Relaxed structures: Cs2N3Br

In Cs2N3Br, every Cs atom was replaced by Li, Na or K. Each began in the structure of Cs2N3Br, and the atoms and the lattice relaxed within its symmetry.

Cs2N3Br (P4/mbm), relaxed in revTPSS (VASP):
{"group": "P4/mbm", "cell": {"a": 6.405, "c": 8.339}, "sites": [["Br", "2d", 0, 0.5, 0], ["Cs", "4e", 0, 0, 0.2482], ["N", "2c", 0, 0.5, 0.5], ["N", "4h", 0.1313, 0.6313, 0.5]]}

Cs2N3Br (P4/mbm), relaxed in mBEEF (VASP):
{"group": "P4/mbm", "cell": {"a": 6.466, "c": 8.433}, "sites": [["Br", "2d", 0, 0.5, 0], ["Cs", "4e", 0, 0, 0.2476], ["N", "2c", 0, 0.5, 0.5], ["N", "4h", 0.1294, 0.6294, 0.5]]}

Cs2N3Br (P4/mbm), relaxed in optB88-vdW (SIESTA):
{"group": "P4/mbm", "cell": {"a": 6.227, "c": 8.121}, "sites": [["Br", "2d", 0, 0.5, 0], ["Cs", "4e", 0, 0, 0.2445], ["N", "2c", 0, 0.5, 0.5], ["N", "4h", 0.1382, 0.6382, 0.5]]}

Li2N3Br (P4/mbm), unstable to distortion according to a learned potential, relaxed in PBEsol (VASP):
{"group": "P4/mbm", "cell": {"a": 5.24, "c": 6.266}, "sites": [["Br", "2d", 0, 0.5, 0], ["Li", "4e", 0, 0, 0.2726], ["N", "2c", 0, 0.5, 0.5], ["N", "4h", 0.1586, 0.6586, 0.5]]}

Li2N3Br (P4/mbm), unstable to distortion according to a learned potential, relaxed in r2SCAN (VASP):
{"group": "P4/mbm", "cell": {"a": 5.275, "c": 6.323}, "sites": [["Br", "2d", 0, 0.5, 0], ["Li", "4e", 0, 0, 0.2742], ["N", "2c", 0, 0.5, 0.5], ["N", "4h", 0.1571, 0.6571, 0.5]]}

Li2N3Br (P4/mbm), unstable to distortion according to a learned potential, relaxed in revTPSS (VASP):
{"group": "P4/mbm", "cell": {"a": 5.281, "c": 6.331}, "sites": [["Br", "2d", 0, 0.5, 0], ["Li", "4e", 0, 0, 0.2727], ["N", "2c", 0, 0.5, 0.5], ["N", "4h", 0.1578, 0.6578, 0.5]]}

Li2N3Br (P4/mbm), unstable to distortion according to a learned potential, relaxed in mBEEF (VASP):
{"group": "P4/mbm", "cell": {"a": 5.293, "c": 6.353}, "sites": [["Br", "2d", 0, 0.5, 0], ["Li", "4e", 0, 0, 0.2719], ["N", "2c", 0, 0.5, 0.5], ["N", "4h", 0.1566, 0.6566, 0.5]]}

Li2N3Br (P4/mbm), unstable to distortion according to a learned potential, relaxed in optB88-vdW (SIESTA):
{"group": "P4/mbm", "cell": {"a": 5.297, "c": 6.329}, "sites": [["Br", "2d", 0, 0.5, 0], ["Li", "4e", 0, 0, 0.2693], ["N", "2c", 0, 0.5, 0.5], ["N", "4h", 0.1608, 0.6608, 0.5]]}

Na2N3Br (P4/mbm), unstable to distortion according to a learned potential, relaxed in PBEsol (VASP):
{"group": "P4/mbm", "cell": {"a": 5.493, "c": 6.713}, "sites": [["Br", "2d", 0, 0.5, 0], ["N", "2c", 0, 0.5, 0.5], ["N", "4h", 0.1519, 0.6519, 0.5], ["Na", "4e", 0, 0, 0.2607]]}

Na2N3Br (P4/mbm), unstable to distortion according to a learned potential, relaxed in r2SCAN (VASP):
{"group": "P4/mbm", "cell": {"a": 5.499, "c": 6.707}, "sites": [["Br", "2d", 0, 0.5, 0], ["N", "2c", 0, 0.5, 0.5], ["N", "4h", 0.1512, 0.6512, 0.5], ["Na", "4e", 0, 0, 0.261]]}

Na2N3Br (P4/mbm), unstable to distortion according to a learned potential, relaxed in revTPSS (VASP):
{"group": "P4/mbm", "cell": {"a": 5.543, "c": 6.78}, "sites": [["Br", "2d", 0, 0.5, 0], ["N", "2c", 0, 0.5, 0.5], ["N", "4h", 0.1509, 0.6509, 0.5], ["Na", "4e", 0, 0, 0.2593]]}

Na2N3Br (P4/mbm), unstable to distortion according to a learned potential, relaxed in mBEEF (VASP):
{"group": "P4/mbm", "cell": {"a": 5.543, "c": 6.774}, "sites": [["Br", "2d", 0, 0.5, 0], ["N", "2c", 0, 0.5, 0.5], ["N", "4h", 0.15, 0.65, 0.5], ["Na", "4e", 0, 0, 0.2646]]}

Na2N3Br (P4/mbm), unstable to distortion according to a learned potential, relaxed in optB88-vdW (SIESTA):
{"group": "P4/mbm", "cell": {"a": 5.517, "c": 6.717}, "sites": [["Br", "2d", 0, 0.5, 0], ["N", "2c", 0, 0.5, 0.5], ["N", "4h", 0.1549, 0.6549, 0.5], ["Na", "4e", 0, 0, 0.2585]]}

K2N3Br (P4/mbm), relaxed in PBEsol (VASP):
{"group": "P4/mbm", "cell": {"a": 5.85, "c": 7.373}, "sites": [["Br", "2d", 0, 0.5, 0], ["K", "4e", 0, 0, 0.2522], ["N", "2c", 0, 0.5, 0.5], ["N", "4h", 0.1431, 0.6431, 0.5]]}

K2N3Br (P4/mbm), relaxed in r2SCAN (VASP):
{"group": "P4/mbm", "cell": {"a": 5.884, "c": 7.4}, "sites": [["Br", "2d", 0, 0.5, 0], ["K", "4e", 0, 0, 0.2517], ["N", "2c", 0, 0.5, 0.5], ["N", "4h", 0.1419, 0.6419, 0.5]]}

K2N3Br (P4/mbm), relaxed in revTPSS (VASP):
{"group": "P4/mbm", "cell": {"a": 5.948, "c": 7.53}, "sites": [["Br", "2d", 0, 0.5, 0], ["K", "4e", 0, 0, 0.253], ["N", "2c", 0, 0.5, 0.5], ["N", "4h", 0.1411, 0.6411, 0.5]]}

K2N3Br (P4/mbm), relaxed in mBEEF (VASP):
{"group": "P4/mbm", "cell": {"a": 5.955, "c": 7.513}, "sites": [["Br", "2d", 0, 0.5, 0], ["K", "4e", 0, 0, 0.2512], ["N", "2c", 0, 0.5, 0.5], ["N", "4h", 0.1401, 0.6401, 0.5]]}

K2N3Br (P4/mbm), relaxed in optB88-vdW (SIESTA):
{"group": "P4/mbm", "cell": {"a": 5.841, "c": 7.33}, "sites": [["Br", "2d", 0, 0.5, 0], ["K", "4e", 0, 0, 0.2494], ["N", "2c", 0, 0.5, 0.5], ["N", "4h", 0.1469, 0.6469, 0.5]]}
